Relaxed surfaces of Pd3Au4Ag2 (P31m)

Miller indices refer to the conventional cell with roughly a = 5.0 Å, c = 6.9 Å. A slab's termination, or an adsorbate's site, needn't be the most stable one. Unless it was free, the lattice is the bulk crystal's, which may come from another functional.

A (0001) slab (4 Ag, 8 Au and 6 Pd atoms), relaxed in r2SCAN with the first 6 atoms held:
18
Lattice="4.9644 0 0 -2.4822 4.2993 0 0 0 25.9439" pbc="T T F"
Au 0 0 11.76
Ag 2.482 1.433 11.774
Ag 0 2.866 11.774
Au 3.308 0 14.17
Au 0.828 1.434 14.17
Au -1.654 2.865 14.17
Au 3.307 0 7.185
Au 0.829 1.436 7.185
Au -1.653 2.864 7.185
Pd 1.646 0 9.496
Pd -0.823 1.426 9.496
Pd 1.659 2.874 9.496
Pd 1.658 0 16.468
Pd -0.829 1.436 16.468
Pd 1.653 2.863 16.468
Au 0 0 18.711
Ag 2.482 1.433 18.764
Ag 0 2.866 18.764

A (11-21) slab (10 Ag, 20 Au and 15 Pd atoms), relaxed in r2SCAN with the first 9 atoms held:
45
Lattice="8.5573 0 0 -4.2373 7.4346 0 0 0 23.7837" pbc="T T F"
Au -0.902 2.183 11.879
Pd 1.929 2.197 11.888
Au 4.732 2.223 11.907
Ag -2.375 4.695 11.902
Au 0.537 4.66 11.877
Pd 3.367 4.671 11.888
Au 1.977 7.137 11.879
Pd -3.751 7.152 11.884
Ag -0.935 7.173 11.902
Ag 1.848 0.588 7.141
Au 4.747 0.559 7.15
Au 6.185 3.033 7.15
Ag 4.724 5.538 7.141
Au 3.281 3.066 7.177
Au -0.925 5.51 7.171
Pd 7.568 0.575 7.333
Pd 0.471 3.049 7.311
Pd 1.904 5.516 7.311
Ag 3.291 1.399 9.535
Ag 4.734 3.883 9.535
Au -2.399 6.366 9.541
Pd 0.496 1.367 9.567
Au 6.19 1.376 9.568
Au -0.922 3.844 9.554
Pd 1.932 3.85 9.575
Au 0.524 6.332 9.554
Pd 3.378 6.326 9.567
Pd 1.923 0.54 14.197
Au 7.668 0.517 14.218
Au 0.541 2.998 14.23
Pd 3.367 3.016 14.188
Au 1.983 5.48 14.23
Pd 4.803 5.496 14.197
Ag 4.759 0.545 14.252
Ag 6.203 3.03 14.252
Au -0.919 5.506 14.263
Pd 3.345 1.38 16.476
Pd 4.777 3.845 16.476
Pd -2.338 6.331 16.462
Au 0.534 1.345 16.604
Au 6.176 1.384 16.622
Au 1.983 3.82 16.588
Au 3.416 6.305 16.604
Ag -0.932 3.847 16.662
Ag 0.516 6.339 16.662

A (11-22) slab (12 Ag, 24 Au and 18 Pd atoms), relaxed in r2SCAN with the first 18 atoms held:
54
Lattice="8.5573 0 0 0 8.5986 0 0 0 25.8151" pbc="T T F"
Ag 4.743 2.866 11.244
Ag 4.743 5.732 11.244
Au 4.732 0 11.251
Pd 2.408 1.431 11.892
Pd 2.406 4.299 11.889
Pd 2.408 7.168 11.892
Au 0.056 0 12.548
Au 0.058 2.865 12.55
Au 0.058 5.734 12.55
Ag 6.183 1.433 13.265
Au 6.172 4.299 13.273
Ag 6.183 7.165 13.265
Pd 3.846 0 13.91
Pd 3.848 2.869 13.914
Pd 3.848 5.73 13.914
Au 1.498 1.434 14.571
Au 1.496 4.299 14.57
Au 1.498 7.164 14.571
Ag 1.735 2.851 7.237
Ag 1.735 5.748 7.237
Au 1.688 0 7.274
Pd 8.019 1.443 7.977
Pd 8.036 4.299 7.998
Pd 8.019 7.155 7.977
Au 5.704 0 8.471
Au 5.688 2.871 8.452
Au 5.688 5.727 8.452
Ag 3.332 1.428 9.122
Au 3.322 4.299 9.118
Ag 3.332 7.171 9.122
Pd 1 0 9.927
Pd 1.019 2.872 9.91
Pd 1.019 5.727 9.91
Au 7.161 1.439 10.566
Au 7.16 4.299 10.575
Au 7.161 7.159 10.566
Au 7.638 0 15.279
Ag 7.636 2.861 15.277
Ag 7.636 5.737 15.277
Pd 5.237 1.433 15.871
Pd 5.236 4.299 15.867
Pd 5.237 7.165 15.871
Au 2.87 0 16.66
Au 2.855 2.865 16.674
Au 2.855 5.733 16.674
Ag 0.505 1.436 17.406
Au 0.474 4.299 17.369
Ag 0.505 7.162 17.406
Pd 6.706 0 17.837
Pd 6.715 2.875 17.86
Pd 6.715 5.723 17.86
Au 4.454 1.436 18.526
Au 4.449 4.299 18.52
Au 4.454 7.162 18.526
